Relaxed crystal structures

ThIBr3 (C2/m), relaxed in HSE06+D3:
{"group": "C2/m", "cell": {"a": 12.197, "b": 8.85, "c": 6.458, "beta": 108.69}, "sites": [["Th", "4i", 0.1988, 0, 0.4123], ["I", "4i", 0.0833, 0, 0.7999], ["Br", "4i", 0.3747, 0, 0.2479], ["Br", "8j", 0.1444, 0.3035, 0.251]]}

TaIBr3 (C2/m), relaxed in HSE06+D3:
{"group": "C2/m", "cell": {"a": 12.943, "b": 7.286, "c": 9.54, "beta": 139.06}, "sites": [["Ta", "4g", 0, 0.2069, 0], ["Br", "4i", 0.0235, 0, 0.2387], ["I", "4i", 0.0221, 0.5, 0.2226], ["Br", "8j", 0.2862, 0.242, 0.2677]]}

CsSiBr3 (R3m), relaxed in HSE06+D3:
{"group": "R3m", "cell": {"a": 7.715, "c": 9.775}, "sites": [["Cs", "3a", 0, 0, 0], ["Si", "3a", 0, 0, 0.4779], ["Br", "9b", 0.155, 0.31, 0.351]]}

RbGeBr3 (R3m), relaxed in HSE06+D3:
{"group": "R3m", "cell": {"a": 7.695, "c": 9.718}, "sites": [["Rb", "3a", 0, 0, 0], ["Ge", "3a", 0, 0, 0.4907], ["Br", "9b", 0.1626, 0.3252, 0.3517]]}

CsInBr3 (P21/c), relaxed in HSE06+D3:
{"group": "P2_1/n", "cell": {"a": 8.026, "b": 7.99, "c": 11.382, "beta": 90.12}, "sites": [["In", "2a", 0, 0, 0], ["In", "2d", 0, 0, 0.5], ["Cs", "4e", 0.5061, 0.966, 0.2498], ["Br", "4e", 0.0481, -0.0026, 0.2336], ["Br", "4e", 0.734, 0.2004, 0.027], ["Br", "4e", 0.1976, 0.2694, 0.9786]]}

CsSnBr3 (Pnma), relaxed in HSE06+D3:
{"group": "Pnma", "cell": {"a": 8.143, "b": 11.52, "c": 7.994}, "sites": [["Cs", "4c", 0.0493, 0.25, 0.988], ["Sn", "4b", 0, 0, 0.5], ["Br", "4c", 0.4972, 0.25, 0.0608], ["Br", "8d", 0.2938, 0.0304, 0.7046]]}

RbSnBr3 (Pnma), relaxed in HSE06+D3:
{"group": "Pnma", "cell": {"a": 8.236, "b": 11.235, "c": 7.627}, "sites": [["Rb", "4c", 0.0831, 0.25, 0.9701], ["Sn", "4b", 0, 0, 0.5], ["Br", "4c", 0.4779, 0.25, 0.1029], ["Br", "8d", 0.3067, 0.0505, 0.6839]]}

RbGeBr3 (R3c), relaxed in HSE06+D3:
{"group": "R3c", "cell": {"a": 7.746, "c": 18.909}, "sites": [["Rb", "6a", 0, 0, 0.266], ["Ge", "6a", 0, 0, 0.0183], ["Br", "18b", 0.1089, 0.3206, 0.0898]]}

YScBr3 (C2/m), relaxed in HSE06+D3:
{"group": "C2/m", "cell": {"a": 16.283, "b": 3.687, "c": 10.445, "beta": 120.43}, "sites": [["Sc", "4i", 0.0738, 0, 0.957], ["Y", "4i", 0.1307, 0.5, 0.2822], ["Br", "4i", 0.2165, 0.5, 0.1107], ["Br", "4i", 0.9501, 0.5, 0.2565], ["Br", "4i", 0.159, 0, 0.5152]]}

MgZrBr3 (C2/m), relaxed in r2SCAN:
{"group": "C2/m", "cell": {"a": 17.187, "b": 3.605, "c": 9.953, "beta": 109.87}, "sites": [["Zr", "4i", 0.0777, 0, 0.9707], ["Mg", "4i", 0.0792, 0.5, 0.2645], ["Br", "4i", 0.1937, 0.5, 0.1387], ["Br", "4i", 0.9206, 0.5, 0.2399], ["Br", "4i", 0.1343, 0, 0.4501]]}

CsGaBr3 (Fm-3m), relaxed in HSE06+D3:
{"group": "Fm-3m", "cell": {"a": 10.899}, "sites": [["Ga", "4a", 0, 0, 0], ["Ga", "4b", 0.5, 0.5, 0.5], ["Cs", "8c", 0.25, 0.25, 0.25], ["Br", "24e", 0.2324, 0, 0]]}

CsGeBr3 (P212121), relaxed in HSE06+D3:
{"group": "P2_12_12_1", "cell": {"a": 4.481, "b": 9.326, "c": 16.369}, "sites": [["Cs", "4a", 0.0151, 0.1585, 0.336], ["Ge", "4a", 0.0774, 0.3959, 0.9316], ["Br", "4a", 0.0175, 0.5374, 0.8], ["Br", "4a", 0.0281, 0.7747, 0.3749], ["Br", "4a", 0.0397, 0.4312, 0.4942]]}

CsGeBr3 (Cmc21), relaxed in HSE06+D3:
{"group": "Cmc2_1", "cell": {"a": 7.779, "b": 7.889, "c": 11.122}, "sites": [["Cs", "4a", 0, 0.0038, 0], ["Ge", "4a", 0, 0.4818, 0.2599], ["Br", "4a", 0, 0.4905, 0.4886], ["Br", "8b", 0.2417, 0.2629, 0.2471]]}
